Relaxed structures from a DFT study of the aqueous oxidation of the Si-Ge bond of Si(GeH3)2(OH)-GeH3 (a cluster model of SiGe) by HO2⁻; 3 further explicit waters, multistep oxidation

They can include metastable forms and fragments. Learned potentials proposed many of the starting structures.

The reactants' complex (3 Ge, 17 H, 6 O and 1 Si atoms, charge -1, singlet), relaxed in B3LYP-D4 in a continuum of water:
27
pbc="F F F"
O -0.89 0.106 0.457
Si 0.682 0.504 0.449
Ge 1.669 0.182 2.62
Ge 1.976 -0.815 -1.093
Ge 1.032 2.809 -0.135
O -1.417 0.657 -2.635
O -2.358 0.804 -1.547
O -1.48 -2.413 -0.027
O -1.257 -2.049 -2.712
O -2.201 0.511 2.751
H -1.349 -0.333 -2.731
H 0.905 0.966 3.717
H 3.141 0.654 2.671
H 1.657 -1.305 3.053
H 1.731 -2.333 -0.908
H 1.672 -0.491 -2.574
H 3.492 -0.579 -0.888
H 2.532 3.187 -0.093
H 0.525 3.142 -1.559
H 0.3 3.769 0.835
H -1.789 0.571 -0.733
H -1.272 -1.458 0.217
H -2.398 -2.553 0.245
H -1.343 -2.255 -1.744
H -0.347 -2.297 -2.937
H -1.71 0.368 1.893
H -1.5 0.65 3.406

The products' complex (3 Ge, 17 H, 6 O and 1 Si atoms, charge -1, singlet), relaxed in B3LYP-D4 in a continuum of water:
27
pbc="F F F"
O 0.146 0.191 1.569
Si -0.39 0.869 0.228
Ge 1.411 1.915 -0.994
Ge -2.078 2.534 0.672
Ge -1.964 -0.075 -2.387
O -1.072 -0.251 -0.806
O -0.521 -2.19 2.449
O 2.694 -0.444 1.598
O 2.476 -2.363 -0.434
O -0.294 -2.854 -0.245
H -0.279 -1.258 2.145
H 2.277 0.889 -1.768
H 0.924 2.944 -2.046
H 2.383 2.687 -0.065
H -1.537 3.68 1.563
H -3.313 1.956 1.411
H -2.619 3.209 -0.613
H -1.93 -1.482 -2.993
H -3.387 0.394 -2.047
H -1.199 0.958 -3.228
H 0.222 -2.475 3.002
H 1.724 -0.164 1.603
H 3.18 0.344 1.313
H 1.514 -2.569 -0.398
H 2.601 -1.68 0.264
H -0.593 -1.96 -0.527
H -0.375 -2.802 0.736

An intermediate (3 Ge, 17 H, 6 O and 1 Si atoms, charge -1, singlet), relaxed in B3LYP-D4 in a continuum of water:
27
pbc="F F F"
O 0.61 1.469 0.103
Si -0.667 0.536 0.703
Ge -1.948 2.745 0.868
Ge -0.847 0.174 3.079
Ge -2.44 -0.394 -0.666
O 0.179 -1.066 0.394
O 1.429 -1.252 1.139
O 2.948 0.118 -0.65
O 0.516 -2.377 -1.944
O 2.775 -1.282 -2.948
H 1.417 0.999 -0.196
H -1.235 3.86 1.71
H -2.197 3.484 -0.494
H -3.383 2.73 1.497
H -2.302 0.432 3.553
H 0.019 1.177 3.888
H -0.471 -1.236 3.613
H -2.431 0.249 -2.079
H -2.497 -1.928 -0.899
H -3.81 -0.007 -0.049
H 2.096 -0.838 0.535
H 2.982 -0.336 -1.533
H 3.842 0.439 -0.462
H 0.58 -3.316 -1.715
H 0.372 -1.907 -1.08
H 1.937 -1.727 -2.654
H 2.523 -0.746 -3.715
